Relaxed point defects in Pb8Zr5Ti3O24 (Pm)

Each is one defect in a periodic cell, named by the atoms that it adds and removes. Nearby atoms may have rearranged, and its site needn't be the most stable one. Unless it was free, the lattice is the bulk crystal's, which may come from another functional.

One interstitial H atom (HO24Pb8Ti3Zr5, net moment 1 μB), relaxed in r2SCAN with the lattice free:
41
Lattice="-0.0008 -8.1892 -0.0016 -8.1703 0.0002 0.0458 -7.9969 0.0025 -8.4121" pbc="T T T"
Pb -8.092 -6.008 -8.344
Pb -8.092 -2.138 -8.346
Pb -12.063 -6.054 -8.2
Pb -12.067 -2.084 -8.202
O -11.883 -8.167 -6.849
O -9.833 -6.103 -6.716
O -11.9 -4.067 -6.736
O -9.822 -2.037 -6.709
O -7.77 -8.154 -6.475
O -13.764 -6.038 -6.541
O -7.7 -4.076 -6.549
O -13.774 -2.102 -6.545
Ti -14.007 -4.07 -6.357
Zr -13.95 -8.165 -6.33
Zr -9.853 -8.165 -6.34
Zr -9.887 -4.07 -6.313
O -5.594 -4.069 -4.597
O -5.563 -8.168 -4.388
O -9.913 -8.161 -4.349
O -9.941 -4.077 -4.339
Pb -4.121 -5.975 -4.113
Pb -4.12 -2.166 -4.105
Pb -7.84 -6.147 -3.884
Pb -7.833 -1.999 -3.881
O -7.71 -8.166 -2.499
O -5.798 -6.016 -2.482
O -7.748 -4.072 -2.471
O -5.801 -2.128 -2.481
Ti -5.739 -8.164 -2.356
O -3.862 -4.07 -2.363
O -9.65 -6.108 -2.261
O -9.649 -2.036 -2.266
Zr -9.967 -8.167 -2.169
O -3.821 -8.171 -2.187
Zr -9.999 -4.073 -2.207
Ti -5.901 -4.074 -2.042
H -6.959 -8.173 -0.404
O -5.9 -4.074 -0.261
O -6.01 -8.166 -0.213
O -1.481 -8.17 -0.216
O -1.577 -4.07 -0.208

One interstitial H atom (HO48Pb16Ti6Zr10, charge +1), loosely relaxed in r2SCAN:
81
Lattice="8.1863 -8.0968 -0.0082 -8.1863 -8.0968 0.0082 -8.0481 0 -8.4191" pbc="T T T"
Pb -12.136 -10.27 -8.31
Pb -7.894 -10.21 -8.277
Pb -3.921 -10.195 -8.272
Pb -3.968 -6.057 -8.298
Pb -12.243 -6.011 -8.341
Pb -7.961 -5.945 -8.313
Pb -7.963 -2.075 -8.287
Pb -8.002 -14.113 -8.238
O -9.995 -10.115 -6.947
O -1.768 -10.125 -6.893
O -3.816 -12.245 -6.69
O -7.837 -8.331 -6.651
O -3.77 -7.961 -6.715
O -11.962 -7.9 -6.721
O -5.851 -5.995 -6.661
O -3.815 -4.146 -6.707
O -5.861 -14.072 -6.642
O -7.747 -11.948 -6.578
O -5.586 -10.192 -6.605
O 0.345 -8.276 -6.649
Zr -9.933 -8.06 -6.593
O -7.74 -3.888 -6.624
O -5.588 -2.092 -6.595
Zr -14.03 -8.095 -6.378
Zr -5.856 -8.099 -6.372
Zr -1.746 -8.083 -6.385
O -9.563 -6.062 -6.36
O -1.433 -6.037 -6.395
Zr -9.971 -4.051 -6.371
Zr -9.958 -12.109 -6.346
Ti -5.857 -12.135 -6.29
Ti -5.878 -4.056 -6.34
O -5.764 -12.119 -4.493
H -10.092 -9.464 -4.484
O -5.767 -4.06 -4.528
O -1.697 -11.851 -4.401
O -9.986 -8.501 -4.446
O -1.696 -8.353 -4.39
O -5.75 -8.053 -4.382
O 2.432 -8.054 -4.398
O -1.767 -3.622 -4.396
Pb -4.288 -2.134 -4.09
Pb -4.069 -14.29 -4.005
Pb -4.046 -10.117 -4.004
Pb 0.092 -10.119 -4.044
Pb -7.849 -6.06 -4
Pb -4.082 -6.128 -4.008
Pb 0.341 -6.104 -4
Pb -7.756 -10.213 -3.927
O -1.735 -14.194 -2.712
O -1.72 -6.033 -2.678
O 0.368 -12.252 -2.454
O 0.398 -4.11 -2.482
O -3.899 -12.067 -2.365
O -5.883 -10.096 -2.394
O 2.263 -10.12 -2.398
O -3.886 -8.099 -2.389
O 4.287 -8.089 -2.371
O -7.807 -7.98 -2.441
O 0.384 -7.967 -2.431
O -5.778 -6.036 -2.377
O 2.399 -6.034 -2.385
O -3.924 -3.967 -2.376
Zr -1.842 -12.171 -2.206
O -1.55 -10.114 -2.192
Zr -1.836 -8.061 -2.218
Zr -1.87 -4.016 -2.232
Ti -5.894 -12.202 -2.097
Ti 2.263 -8.162 -2.112
Zr -10.031 -8.089 -2.117
Ti -5.935 -8.108 -2.107
Ti -5.95 -4.06 -2.084
O -1.471 -1.996 -2.13
O 2.278 -12.109 -0.316
O -5.893 -8.09 -0.3
O 2.303 -8.139 -0.309
O 2.293 -4.022 -0.317
O -1.699 -12.377 -0.205
O -1.721 -7.763 -0.228
O 6.45 -7.805 -0.19
O -1.686 -4.259 -0.214

One interstitial H atom (HO48Pb16Ti6Zr10, charge -1), loosely relaxed in r2SCAN:
81
Lattice="8.1863 -8.0968 -0.0082 -8.1863 -8.0968 0.0082 -8.0481 0 -8.4191" pbc="T T T"
Pb -8.111 -14.219 -8.41
Pb -8.095 -10.081 -8.341
Pb -7.925 -6.071 -8.299
Pb -3.964 -6.001 -8.258
Pb -8.092 -2.105 -8.349
Pb -3.92 -10.258 -8.247
Pb -12.091 -10.165 -8.238
Pb -12.119 -6.009 -8.191
O -1.759 -6.075 -6.883
O -11.963 -8.121 -6.791
O -3.785 -8.118 -6.83
O -9.906 -6.073 -6.757
O -3.818 -4.049 -6.75
O -3.791 -12.136 -6.727
O -5.74 -2.095 -6.664
O -5.666 -14.101 -6.593
O -5.735 -10.216 -6.649
O -9.88 -10.147 -6.615
O -1.668 -10.124 -6.623
O -5.727 -6.008 -6.645
O -7.779 -12.197 -6.477
O -7.856 -8.121 -6.541
O 0.312 -8.018 -6.499
O -7.764 -4.049 -6.543
Zr -14.058 -8.108 -6.378
Zr -5.846 -8.128 -6.381
Zr -1.769 -8.087 -6.359
Zr -9.935 -12.177 -6.347
Ti -5.909 -12.157 -6.32
Zr -9.942 -8.093 -6.345
Zr -9.93 -4.067 -6.33
Ti -5.886 -4.036 -6.337
O -5.707 -12.181 -4.52
O -5.714 -3.994 -4.541
O -1.715 -12.292 -4.354
O -5.666 -8.151 -4.396
O 2.521 -8.071 -4.407
O -9.951 -7.96 -4.352
O -1.914 -7.848 -4.361
O -1.855 -4.328 -4.361
Pb -4.09 -6.059 -4.156
Pb -4.143 -14.179 -4.042
Pb 0.409 -6.083 -3.989
Pb -4.091 -2.092 -3.968
Pb 0.32 -10.158 -3.93
Pb -7.855 -10.114 -3.922
Pb -4.073 -10.046 -3.944
Pb -7.974 -6.092 -3.921
O 0.408 -8.216 -2.566
O 0.406 -3.945 -2.551
O 0.402 -12.123 -2.478
O -1.626 -10.067 -2.456
O -7.784 -8.137 -2.493
O -1.634 -2.105 -2.457
O -5.887 -10.151 -2.426
O 2.304 -10.122 -2.438
O -5.817 -6.071 -2.383
H -3.035 -6.089 -2.359
O 2.306 -6.068 -2.43
O -3.908 -12.145 -2.322
O 4.281 -8.118 -2.301
O -3.956 -3.859 -2.314
O -1.52 -14.179 -2.217
Zr -1.861 -12.106 -2.208
O -3.946 -8.33 -2.239
Zr -10.058 -8.162 -2.201
Zr -1.864 -7.949 -2.207
Zr -1.862 -4.215 -2.224
Ti -5.943 -12.126 -2.092
Ti -5.891 -8.08 -2.077
Ti 2.246 -8.137 -2.122
O -0.896 -6.078 -2.085
Ti -5.901 -4.08 -2.049
O 2.273 -12.168 -0.286
O -5.988 -8.073 -0.281
O 2.168 -8.091 -0.321
O 2.221 -4.067 -0.323
O -1.619 -12.054 -0.2
O -1.616 -8.169 -0.219
O 6.631 -8.193 -0.224
O -1.66 -3.993 -0.213

One interstitial H atom (HO48Pb16Ti6Zr10, charge -3), loosely relaxed in r2SCAN:
81
Lattice="8.1863 -8.0968 -0.0082 -8.1863 -8.0968 0.0082 -8.0481 0 -8.4191" pbc="T T T"
Pb -8.092 -10.045 -8.38
Pb -8 -14.109 -8.304
Pb -3.948 -10.282 -8.272
Pb -12.123 -10.17 -8.251
Pb -4.139 -5.974 -8.312
Pb -8.074 -2.125 -8.345
O -10.027 -10.149 -6.864
O -3.796 -12.264 -6.754
O -1.833 -10.125 -6.836
O -11.95 -8.002 -6.791
O -3.774 -7.921 -6.726
O -3.791 -4.178 -6.686
O -5.933 -14.091 -6.598
O -5.514 -10.19 -6.55
O -9.668 -6.081 -6.56
O -5.829 -5.976 -6.578
O -7.737 -11.944 -6.464
O -1.369 -6.064 -6.476
O -5.516 -2.094 -6.542
Zr -9.95 -12.146 -6.356
O -7.851 -8.445 -6.414
O 0.351 -8.356 -6.447
Zr -9.94 -8.094 -6.386
Zr -5.879 -8.103 -6.384
Zr -1.763 -8.094 -6.394
Zr -9.953 -4.072 -6.38
O -7.742 -3.797 -6.442
Ti -5.876 -12.127 -6.281
Zr -14.027 -8.104 -6.343
Ti -5.906 -4.014 -6.265
O -5.693 -12.189 -4.49
O -5.729 -4.029 -4.452
O -1.731 -11.901 -4.387
O -1.814 -8.493 -4.407
O -9.971 -8.363 -4.376
O -5.685 -8.12 -4.382
O 2.532 -8.042 -4.374
O -1.779 -3.65 -4.402
Pb 0.044 -10.052 -4.071
Pb -4.152 -6.069 -4.1
Pb 0.51 -6.059 -4.083
Pb -8.114 -10.136 -4.044
Pb -4.003 -9.986 -4
Pb -3.972 -2.111 -3.98
Pb -4.028 -14.199 -3.917
Pb -7.85 -6.07 -3.896
O -1.761 -6.069 -3.335
O -1.712 -14.17 -2.55
O 0.358 -12.221 -2.455
O -7.823 -8.028 -2.47
O 0.392 -7.968 -2.514
O 0.394 -4.171 -2.502
O -5.862 -10.12 -2.353
O 2.328 -10.119 -2.356
O -5.854 -6.067 -2.416
O 2.443 -6.052 -2.374
O -3.875 -12.109 -2.317
O 4.32 -8.118 -2.296
O -3.876 -8.042 -2.31
O -3.88 -4.097 -2.341
Zr -1.836 -12.099 -2.195
O -1.58 -10.048 -2.181
Zr -1.806 -7.832 -2.199
Zr -1.795 -4.309 -2.201
O -1.585 -2.095 -2.176
Ti -5.913 -12.078 -2.1
Ti -5.926 -8.162 -2.112
Ti 2.271 -8.164 -2.126
Zr -10.014 -8.14 -2.149
Ti -5.936 -3.977 -2.125
H -2.238 -6.067 -1.121
O 2.296 -12.098 -0.32
O -5.949 -8.14 -0.278
O 2.21 -8.133 -0.275
O 2.275 -3.999 -0.294
O -1.617 -12.307 -0.183
O -1.449 -8.119 -0.161
O 6.613 -7.932 -0.182
Pb -0.027 -6.067 -0.11
O -1.498 -4.017 -0.141
Pb -4.284 -6.026 -0.03

One interstitial H atom (HO48Pb16Ti6Zr10, charge -2, atomic moments summing to 0.9 μB), loosely relaxed in r2SCAN:
81
Lattice="8.1863 -8.0968 -0.0082 -8.1863 -8.0968 0.0082 -8.0481 0 -8.4191" pbc="T T T"
Pb -8.093 -14.244 -8.403
Pb -3.954 -10.272 -8.271
Pb -12.113 -10.16 -8.259
Pb -8.081 -10.088 -8.321
Pb -7.905 -6.078 -8.29
Pb -3.973 -5.999 -8.266
Pb -8.076 -2.111 -8.333
Pb -12.156 -6.008 -8.23
O -1.761 -6.075 -6.904
O -11.964 -8.128 -6.803
O -3.783 -8.124 -6.822
O -9.911 -6.072 -6.784
O -3.795 -12.129 -6.739
O -3.819 -4.04 -6.75
O -5.753 -2.096 -6.664
O -5.665 -14.101 -6.606
O -5.746 -10.214 -6.645
O -9.856 -10.146 -6.585
O -1.638 -10.123 -6.595
O -5.716 -6.009 -6.636
O -7.777 -12.205 -6.481
O -7.854 -8.101 -6.534
O 0.317 -7.994 -6.503
O -7.764 -4.063 -6.544
Zr -9.938 -12.178 -6.352
Zr -14.052 -8.107 -6.377
Zr -9.945 -8.088 -6.35
Zr -5.842 -8.129 -6.37
Zr -1.77 -8.087 -6.36
Ti -5.907 -12.161 -6.32
Zr -9.939 -4.07 -6.336
Ti -5.885 -4.036 -6.334
O -5.705 -12.188 -4.524
O -5.72 -4 -4.54
O -1.762 -12.312 -4.368
O -5.672 -8.148 -4.386
O 2.521 -8.061 -4.406
O -10 -7.936 -4.364
O -1.911 -7.826 -4.371
O -1.859 -4.35 -4.372
Pb -4.084 -6.056 -4.12
Pb -4.105 -14.183 -4.009
Pb 0.415 -6.089 -3.975
Pb -7.843 -10.122 -3.919
Pb -4.042 -10.05 -3.913
Pb 0.33 -10.146 -3.929
Pb -7.954 -6.091 -3.899
Pb -4.059 -2.089 -3.939
O 0.383 -8.228 -2.595
O 0.386 -3.932 -2.574
O 0.355 -12.129 -2.495
O -1.653 -10.064 -2.493
O -7.837 -8.125 -2.512
O -1.662 -2.107 -2.494
O -5.893 -10.148 -2.42
O 2.293 -10.132 -2.435
O -5.835 -6.065 -2.387
H -3.015 -6.089 -2.351
O 2.295 -6.067 -2.41
O -3.9 -12.141 -2.32
O 4.292 -8.123 -2.3
O -3.928 -3.858 -2.325
O -1.572 -14.177 -2.206
Zr -1.836 -12.105 -2.207
O -3.912 -8.334 -2.249
Zr -10.032 -8.162 -2.203
Zr -1.846 -7.955 -2.208
Zr -1.846 -4.212 -2.226
Ti -5.929 -12.13 -2.091
Ti -5.89 -8.091 -2.088
Ti 2.261 -8.132 -2.121
O -0.884 -6.079 -2.061
Ti -5.902 -4.069 -2.06
O 2.28 -12.157 -0.276
O -5.992 -8.073 -0.269
O 2.169 -8.091 -0.306
O 2.223 -4.069 -0.309
O -1.623 -12.026 -0.195
O -1.607 -8.198 -0.218
O 6.639 -8.209 -0.219
O -1.659 -3.964 -0.215

One interstitial H atom (HO48Pb16Ti6Zr10, charge +1), loosely relaxed in HSE06:
81
Lattice="8.1863 -8.0968 -0.0082 -8.1863 -8.0968 0.0082 -8.0481 0 -8.4191" pbc="T T T"
Pb -12.125 -10.282 -8.264
Pb -7.908 -10.215 -8.252
Pb -3.958 -6.053 -8.256
Pb -12.235 -6 -8.298
Pb -8.006 -5.939 -8.321
Pb -7.98 -2.076 -8.275
Pb -8.042 -14.111 -8.248
Pb -3.92 -10.207 -8.232
O -9.969 -10.124 -6.909
O -1.75 -10.124 -6.877
O -5.839 -14.069 -6.653
O -3.809 -12.219 -6.704
O -7.833 -8.301 -6.678
O 0.348 -8.26 -6.66
O -3.77 -7.975 -6.707
O -11.965 -7.919 -6.736
O -5.826 -5.989 -6.672
O -3.805 -4.123 -6.722
O -7.747 -11.971 -6.591
O -5.618 -10.189 -6.627
Zr -9.932 -8.058 -6.608
O -7.736 -3.899 -6.637
O -5.604 -2.092 -6.619
Zr -14.031 -8.092 -6.39
Zr -5.859 -8.093 -6.38
Zr -1.743 -8.087 -6.383
O -9.598 -6.053 -6.425
O -1.463 -6.042 -6.447
Zr -9.965 -4.045 -6.363
Zr -9.954 -12.116 -6.337
Ti -5.869 -12.141 -6.29
Ti -5.886 -4.06 -6.342
O -5.763 -4.047 -4.556
O -5.779 -12.102 -4.521
H -10.11 -9.409 -4.474
O -9.982 -8.447 -4.451
O -1.666 -11.881 -4.4
O -1.663 -8.318 -4.392
O -5.751 -8.047 -4.399
O 2.445 -8.049 -4.418
O -1.74 -3.711 -4.386
Pb -4.308 -2.132 -4.07
Pb -4.09 -14.322 -3.984
Pb -4.088 -10.11 -3.989
Pb 0.088 -10.122 -4.016
Pb -4.104 -6.145 -3.99
Pb 0.331 -6.105 -3.951
Pb -7.761 -10.228 -3.899
Pb -7.848 -6.065 -3.944
O -1.717 -14.193 -2.68
O -1.696 -6.041 -2.631
O 0.413 -4.088 -2.471
O 0.38 -12.244 -2.446
O -3.899 -12.063 -2.382
O -5.873 -10.092 -2.408
O 2.277 -10.118 -2.4
O -3.882 -8.094 -2.409
O 4.292 -8.076 -2.375
O -7.796 -7.991 -2.426
O 0.398 -7.976 -2.421
O -5.79 -6.035 -2.396
O 2.393 -6.031 -2.402
O -3.926 -3.978 -2.383
Zr -1.844 -12.168 -2.215
O -1.548 -10.116 -2.227
Zr -1.836 -8.07 -2.228
Zr -1.877 -4.018 -2.238
O -1.509 -1.999 -2.176
Ti -5.888 -12.207 -2.084
Ti 2.259 -8.166 -2.089
Zr -10.033 -8.09 -2.115
Ti -5.94 -8.107 -2.09
Ti -5.951 -4.061 -2.07
O 2.29 -12.118 -0.328
O -5.888 -8.083 -0.315
O 2.315 -8.133 -0.318
O 2.318 -4.037 -0.333
O -1.692 -12.357 -0.218
O -1.723 -7.801 -0.237
O 6.458 -7.831 -0.196
O -1.676 -4.234 -0.217

One interstitial H atom (HO48Pb16Ti6Zr10, atomic moments summing to 0.9 μB), relaxed in HSE06:
81
Lattice="8.1863 -8.0968 -0.0082 -8.1863 -8.0968 0.0082 -8.0481 0 -8.4191" pbc="T T T"
Pb -12.134 -10.31 -8.283
Pb -7.893 -10.209 -8.254
Pb -3.961 -10.175 -8.268
Pb -3.985 -6.094 -8.273
Pb -12.243 -5.98 -8.3
Pb -7.997 -5.927 -8.304
Pb -7.973 -2.091 -8.268
Pb -8.041 -14.094 -8.24
O -9.97 -10.12 -6.929
O -1.751 -10.125 -6.894
O -3.809 -12.233 -6.692
O -7.838 -8.307 -6.69
O -3.758 -7.96 -6.689
O -11.961 -7.902 -6.698
O -5.835 -5.985 -6.677
O -3.804 -4.126 -6.723
O -5.847 -14.073 -6.638
O -7.744 -11.96 -6.602
O -5.613 -10.194 -6.633
O 0.354 -8.27 -6.64
Zr -9.933 -8.055 -6.611
O -7.734 -3.903 -6.647
O -5.603 -2.089 -6.619
Zr -14.025 -8.094 -6.384
Zr -5.858 -8.094 -6.414
Zr -1.738 -8.091 -6.386
O -9.587 -6.049 -6.416
O -1.44 -6.041 -6.423
Zr -9.971 -4.033 -6.355
Zr -9.958 -12.114 -6.345
Ti -5.861 -12.142 -6.286
Ti -5.875 -4.059 -6.336
O -5.767 -4.074 -4.561
O -5.788 -12.085 -4.521
H -10.095 -9.43 -4.488
O -9.948 -8.47 -4.464
O -1.695 -11.88 -4.402
O -1.734 -8.346 -4.405
O -5.753 -8.064 -4.418
O 2.436 -8.069 -4.402
O -1.745 -3.686 -4.4
Pb -4.052 -14.329 -3.967
Pb -4.061 -10.076 -3.989
Pb 0.117 -10.057 -3.968
Pb -4.088 -6.154 -3.992
Pb -7.819 -6.06 -3.952
Pb -4.3 -2.109 -4.023
Pb -7.739 -10.224 -3.909
Pb 0.32 -6.111 -3.944
O -1.732 -14.194 -2.71
O -1.751 -6.029 -2.668
O 0.285 -7.983 -2.488
O 0.403 -4.092 -2.478
O 0.363 -12.297 -2.432
O -3.895 -12.056 -2.378
O 2.239 -10.233 -2.424
O -5.877 -10.088 -2.406
O -3.899 -8.11 -2.418
O 4.367 -8.114 -2.424
O -7.788 -7.979 -2.435
O -5.778 -6.062 -2.406
O 2.395 -5.988 -2.412
O -3.914 -3.99 -2.379
Zr -1.838 -12.172 -2.222
O -1.573 -10.123 -2.212
Zr -1.816 -8.06 -2.221
Zr -1.869 -4.016 -2.24
O -1.483 -2.001 -2.165
Ti -5.883 -12.198 -2.097
Zr -9.998 -8.089 -2.119
Ti -5.921 -8.095 -2.095
Ti 2.281 -8.113 -2.105
Ti -5.955 -4.039 -2.073
O 2.297 -12.124 -0.318
O -5.877 -8.08 -0.309
O 2.372 -8.132 -0.25
O 2.318 -4.026 -0.338
O -1.688 -12.372 -0.218
O -1.743 -7.774 -0.233
O 6.465 -7.812 -0.192
O -1.669 -4.247 -0.221

One interstitial H atom (HO48Pb16Ti6Zr10, charge -1), loosely relaxed in HSE06:
81
Lattice="8.1863 -8.0968 -0.0082 -8.1863 -8.0968 0.0082 -8.0481 0 -8.4191" pbc="T T T"
Pb -8.137 -14.226 -8.403
Pb -8.129 -10.081 -8.339
Pb -7.956 -6.072 -8.305
Pb -8.126 -2.098 -8.348
Pb -3.923 -10.267 -8.21
Pb -12.09 -10.168 -8.201
Pb -12.103 -6.002 -8.168
Pb -3.96 -5.992 -8.22
O -1.753 -6.074 -6.868
O -11.955 -8.119 -6.774
O -3.779 -8.116 -6.808
O -3.804 -4.046 -6.751
O -3.776 -12.139 -6.726
O -5.73 -10.221 -6.655
O -9.899 -6.073 -6.748
O -5.733 -2.093 -6.67
O -5.66 -14.1 -6.609
O -9.872 -10.145 -6.613
O -1.662 -10.126 -6.625
O -7.854 -8.118 -6.564
O -5.722 -6.005 -6.647
O -7.76 -4.046 -6.555
O -7.775 -12.195 -6.495
O 0.315 -8.028 -6.53
Zr -14.054 -8.107 -6.386
Zr -5.846 -8.13 -6.394
Zr -1.765 -8.088 -6.354
Zr -9.932 -12.176 -6.343
Ti -5.921 -12.159 -6.317
Zr -9.936 -8.091 -6.338
Zr -9.922 -4.068 -6.322
Ti -5.896 -4.032 -6.342
O -5.719 -3.997 -4.573
O -5.717 -12.184 -4.545
O -1.705 -12.284 -4.356
O -5.667 -8.154 -4.42
O 2.511 -8.065 -4.425
O -9.934 -7.966 -4.352
O -1.886 -7.861 -4.362
O -1.839 -4.312 -4.365
Pb -4.101 -6.068 -4.134
Pb -4.17 -14.188 -4.037
Pb 0.395 -6.087 -3.959
Pb -4.108 -2.095 -3.957
Pb -7.85 -10.116 -3.895
Pb 0.319 -10.15 -3.903
Pb -4.091 -10.034 -3.938
Pb -7.973 -6.094 -3.897
O 0.411 -12.119 -2.472
O 0.418 -8.21 -2.544
O -7.776 -8.136 -2.479
O 0.42 -3.951 -2.534
O -5.875 -10.152 -2.431
O -1.624 -10.068 -2.446
O 2.311 -10.125 -2.441
O -5.816 -6.074 -2.396
H -3.043 -6.09 -2.359
O 2.304 -6.067 -2.437
O -1.631 -2.1 -2.447
O -3.905 -12.145 -2.339
O -3.948 -8.314 -2.272
O 4.282 -8.117 -2.323
O -3.958 -3.876 -2.341
O -1.522 -14.178 -2.224
Zr -1.866 -12.107 -2.215
Zr -10.063 -8.159 -2.208
Zr -1.874 -7.956 -2.208
Zr -1.869 -4.208 -2.228
Ti -5.934 -12.123 -2.08
Ti -5.89 -8.077 -2.071
Ti 2.249 -8.141 -2.11
O -0.94 -6.08 -2.09
Ti -5.899 -4.088 -2.044
O 2.289 -12.165 -0.308
O -5.964 -8.08 -0.301
O 2.189 -8.098 -0.337
O 2.238 -4.059 -0.34
O -1.629 -12.051 -0.206
O -1.622 -8.167 -0.22
O 6.612 -8.192 -0.231
O -1.655 -3.996 -0.216

One interstitial H atom (HO48Pb16Ti6Zr10, charge -3), loosely relaxed in HSE06:
81
Lattice="8.1863 -8.0968 -0.0082 -8.1863 -8.0968 0.0082 -8.0481 0 -8.4191" pbc="T T T"
Pb -8.144 -2.16 -8.402
Pb -8.074 -14.126 -8.295
Pb -3.926 -10.26 -8.197
Pb -12.085 -10.153 -8.184
Pb -12.218 -6.014 -8.24
Pb -4.038 -5.936 -8.198
O -9.983 -10.139 -6.878
O -1.775 -10.135 -6.853
O -11.954 -8.1 -6.769
O -3.789 -12.185 -6.725
O -3.77 -8.026 -6.737
O -3.76 -4.102 -6.703
O -5.588 -10.197 -6.586
O -1.533 -6.064 -6.562
O -5.604 -2.1 -6.597
O -5.822 -14.094 -6.539
O -7.738 -12.04 -6.476
O 0.347 -8.239 -6.494
O -9.913 -6.083 -6.509
O -5.721 -5.973 -6.542
O -7.861 -8.397 -6.434
Zr -9.917 -8.086 -6.354
Zr -5.893 -8.099 -6.412
Zr -1.75 -8.109 -6.391
Zr -9.917 -4.083 -6.358
O -7.75 -3.856 -6.437
Zr -9.902 -12.126 -6.347
Zr -14.035 -8.107 -6.325
Ti -5.933 -4.003 -6.281
Ti -5.881 -12.128 -6.248
O -5.718 -12.149 -4.481
O -5.725 -3.992 -4.504
O -1.684 -11.959 -4.373
O -1.758 -8.496 -4.414
O -9.931 -8.294 -4.357
O -5.681 -8.137 -4.427
O 2.515 -8.048 -4.369
O -1.718 -3.641 -4.406
Pb -4.191 -6.062 -4.146
Pb -8.08 -10.165 -3.985
Pb 0.055 -10.041 -4.017
Pb -4.048 -9.901 -3.988
Pb 0.508 -6.068 -3.951
Pb -4.083 -14.226 -3.911
Pb -7.879 -6.066 -3.863
Pb -3.987 -2.2 -3.948
O -1.895 -6.069 -3.434
O -1.636 -14.168 -2.498
O 0.432 -8.106 -2.504
O 0.436 -4.025 -2.503
O 0.398 -12.206 -2.429
O -7.785 -8.035 -2.425
O -3.889 -8.045 -2.369
O -5.861 -6.061 -2.424
O 2.36 -6.049 -2.375
O -3.888 -4.086 -2.415
O -3.883 -12.164 -2.317
O -5.798 -10.084 -2.327
O 2.403 -10.149 -2.346
O 4.313 -8.067 -2.313
Zr -1.85 -12.095 -2.214
O -1.584 -10.059 -2.193
Zr -10.022 -8.145 -2.168
Zr -1.814 -7.786 -2.24
Zr -1.789 -4.36 -2.233
O -1.595 -2.086 -2.183
Ti -5.881 -12.061 -2.077
Ti 2.298 -8.204 -2.104
Ti -5.916 -8.11 -2.064
Ti -5.921 -4.04 -2.075
H -2.392 -6.06 -1.248
O 2.325 -12.169 -0.332
O -5.915 -8.063 -0.29
O 2.234 -8.147 -0.307
Pb -0.017 -6.089 -0.294
O 2.29 -4.029 -0.322
O -1.612 -12.289 -0.203
O -1.481 -8.067 -0.186
O 6.598 -7.961 -0.2
O -1.513 -4.074 -0.156
Pb -0.106 -9.995 -0.014

One interstitial H atom (HO48Pb16Ti6Zr10, charge -2, atomic moments summing to 0.9 μB), loosely relaxed in HSE06:
81
Lattice="8.1863 -8.0968 -0.0082 -8.1863 -8.0968 0.0082 -8.0481 0 -8.4191" pbc="T T T"
Pb -8.102 -14.275 -8.379
Pb -8.122 -10.115 -8.33
Pb -7.955 -6.072 -8.298
Pb -8.128 -2.111 -8.34
Pb -3.963 -10.292 -8.228
Pb -12.129 -10.142 -8.233
Pb -12.152 -6.03 -8.203
Pb -3.965 -5.984 -8.219
O -1.757 -6.076 -6.881
O -11.952 -8.127 -6.774
O -3.784 -8.118 -6.781
O -9.897 -6.073 -6.767
O -3.808 -4.044 -6.752
O -3.786 -12.131 -6.73
O -5.748 -2.098 -6.671
O -5.668 -14.098 -6.622
O -5.743 -10.214 -6.639
O -9.841 -10.144 -6.589
O -1.64 -10.126 -6.618
O 0.31 -7.994 -6.552
O -5.721 -6.009 -6.64
O -7.763 -4.052 -6.568
O -7.778 -12.209 -6.512
O -7.848 -8.095 -6.53
Zr -9.939 -12.175 -6.352
Zr -14.057 -8.111 -6.412
Zr -5.845 -8.129 -6.367
Zr -1.775 -8.091 -6.354
Ti -5.921 -12.166 -6.312
Zr -9.937 -8.089 -6.344
Zr -9.937 -4.074 -6.325
Ti -5.896 -4.034 -6.338
O -5.729 -3.983 -4.574
O -5.737 -12.216 -4.548
O -1.733 -12.269 -4.367
O -5.688 -8.145 -4.383
O -10.007 -7.956 -4.367
O 2.512 -8.043 -4.439
O -1.834 -7.852 -4.37
O -1.836 -4.323 -4.372
Pb -4.101 -6.058 -4.086
Pb -4.148 -14.225 -4.026
Pb 0.407 -6.1 -3.959
Pb -4.086 -2.066 -3.95
Pb 0.338 -10.15 -3.907
Pb -7.857 -10.118 -3.883
Pb -4.05 -10.041 -3.914
Pb -7.95 -6.122 -3.86
O 0.438 -8.208 -2.551
O 0.391 -12.087 -2.473
O -5.861 -10.214 -2.453
O -1.588 -10.071 -2.461
O 2.315 -10.097 -2.459
O -7.896 -8.134 -2.523
O 0.407 -3.953 -2.526
O -1.669 -2.109 -2.467
O 2.31 -6.076 -2.427
O -5.844 -5.963 -2.422
O -3.954 -3.839 -2.351
O -3.898 -12.15 -2.337
O -3.837 -8.365 -2.305
O 4.272 -8.111 -2.334
H -3.053 -6.047 -2.333
O -1.557 -14.169 -2.216
Zr -1.849 -12.114 -2.214
Zr -10.038 -8.159 -2.209
Zr -1.836 -7.977 -2.209
Zr -1.871 -4.216 -2.233
Ti -5.931 -12.131 -2.088
Ti -5.883 -8.114 -2.076
Ti 2.266 -8.135 -2.102
O -0.926 -6.084 -2.085
Ti -5.906 -4.076 -2.057
O 2.303 -12.141 -0.306
O 2.198 -8.104 -0.324
O 2.249 -4.06 -0.341
O -1.649 -12.019 -0.205
O -1.597 -8.184 -0.212
O 6.601 -8.199 -0.225
O -5.939 -8.064 -0.225
O -1.661 -3.988 -0.225
